Relaxed structures: Pm-3m MgAu(110) on R-3m KNdTe2(10-14)

3 cells of MgAu(110) on 1 of KNdTe2(10-14), with [1-10] along [1-210]; the film is strained by −0.1% and −0.7% in the plane and +0.5% along its normal. The learned potential PET-MAD placed the film on the substrate, for up to three pairs of terminations. DFT then relaxed up to 6 Å on each side of the interface, with the rest of the substrate held and the rest of the film rigid, and the same atoms of each slab alone.

The interface (15 Au, 7 K, 15 Mg, 7 Nd and 14 Te atoms), relaxed in r2SCAN+rVV10:
58
Lattice="4.5956 0 0 0 9.6962 0 0 0 46.08" pbc="T T F"
Te 2.303 8.787 6.728
K 0.006 6.153 6.896
Nd 0.003 1.187 7.138
Te 2.299 3.461 7.054
Te 4.595 1.319 10.269
Nd 2.298 3.588 10.29
K 2.298 8.402 10.28
Te 4.591 5.808 10.421
Te 2.298 3.623 13.546
K 0 0.984 13.687
Nd 0 5.832 13.687
Te 2.298 8.041 13.827
Te 0 5.801 16.877
K 2.298 3.162 17.018
Nd 2.298 8.01 17.018
Te 0 0.523 17.158
Te 2.298 7.979 20.208
Nd 0 0.492 20.349
K 0 5.34 20.349
Te 2.298 2.701 20.489
Te 0.01 0.549 23.542
Nd 2.309 2.772 23.668
K 2.309 7.593 23.682
Te 0.012 4.96 23.85
Te 2.319 2.775 26.873
K 0.022 0.162 26.968
Nd 0.022 5.004 27.094
Te 2.32 7.221 27.162
Mg 2.327 3.1 29.835
Mg 2.327 6.362 29.939
Au 0.028 4.713 30.109
Mg 2.328 9.585 30.057
Au 0.03 1.457 30.194
Au 0.03 8.047 30.234
Au 2.329 1.561 32.316
Au 2.329 4.713 32.256
Au 2.329 7.945 32.34
Mg 0.032 3.124 32.396
Mg 0.032 6.348 32.382
Mg 0.032 9.601 32.44
Au 0.034 1.511 34.672
Mg 2.332 3.127 34.672
Au 0.034 4.743 34.672
Mg 2.332 6.359 34.672
Au 0.034 7.975 34.672
Mg 2.332 9.591 34.672
Au 2.327 1.511 36.976
Mg 0.029 3.128 36.973
Au 2.327 4.743 36.976
Mg 0.029 6.36 36.973
Au 2.327 7.975 36.976
Mg 0.029 9.592 36.973
Au 0.023 1.511 39.181
Au 0.023 4.743 39.181
Au 0.023 7.975 39.181
Mg 2.322 3.129 39.345
Mg 2.322 6.361 39.345
Mg 2.322 9.593 39.345

The slab of R-3m KNdTe2(10-14) alone (7 K, 7 Nd and 14 Te atoms), relaxed in r2SCAN+rVV10:
28
Lattice="4.5956 0 0 0 9.6962 0 0 0 33.6" pbc="T T F"
Te 2.303 8.787 6.512
K 0.006 6.153 6.681
Te 2.299 3.461 6.839
Nd 0.003 1.187 6.923
Te 4.595 1.319 10.053
Nd 2.298 3.588 10.075
K 2.298 8.402 10.065
Te 4.591 5.808 10.206
Te 2.298 3.623 13.33
K 0 0.984 13.471
Nd 0 5.832 13.471
Te 2.298 8.041 13.612
Te 0 5.801 16.661
K 2.298 3.162 16.802
Nd 2.298 8.01 16.802
Te 0 0.523 16.943
Te 2.298 7.979 19.992
Nd 0 0.492 20.133
K 0 5.34 20.133
Te 2.298 2.701 20.274
Te 0 0.504 23.346
Nd 2.298 2.679 23.482
Te 0 4.926 23.491
K 2.298 7.592 23.503
Nd 0 5.057 26.539
Te 2.298 2.826 26.668
K 0 0.112 26.919
Te 2.298 7.117 26.998

The strained slab of Pm-3m MgAu(110) alone (15 Au and 15 Mg atoms), relaxed in r2SCAN+rVV10:
30
Lattice="4.5956 0 0 0 9.6962 0 0 0 22.4" pbc="T T F"
Mg 2.34 3.162 6.527
Mg 2.34 6.394 6.527
Mg 2.34 9.626 6.527
Au 0.042 1.544 6.692
Au 0.042 4.776 6.692
Au 0.042 8.008 6.692
Au 2.345 1.545 8.894
Mg 0.047 3.161 8.9
Au 2.345 4.777 8.894
Mg 0.047 6.393 8.9
Au 2.345 8.009 8.894
Mg 0.047 9.625 8.9
Au 0.049 1.544 11.201
Mg 2.346 3.16 11.201
Au 0.049 4.777 11.201
Mg 2.346 6.393 11.201
Au 0.049 8.009 11.201
Mg 2.346 9.625 11.201
Au 2.342 1.544 13.504
Mg 0.044 3.161 13.502
Au 2.342 4.776 13.504
Mg 0.044 6.393 13.502
Au 2.342 8.008 13.504
Mg 0.044 9.625 13.502
Au 0.038 1.544 15.71
Au 0.038 4.777 15.71
Au 0.038 8.008 15.71
Mg 2.337 3.162 15.873
Mg 2.337 6.394 15.873
Mg 2.337 9.626 15.873
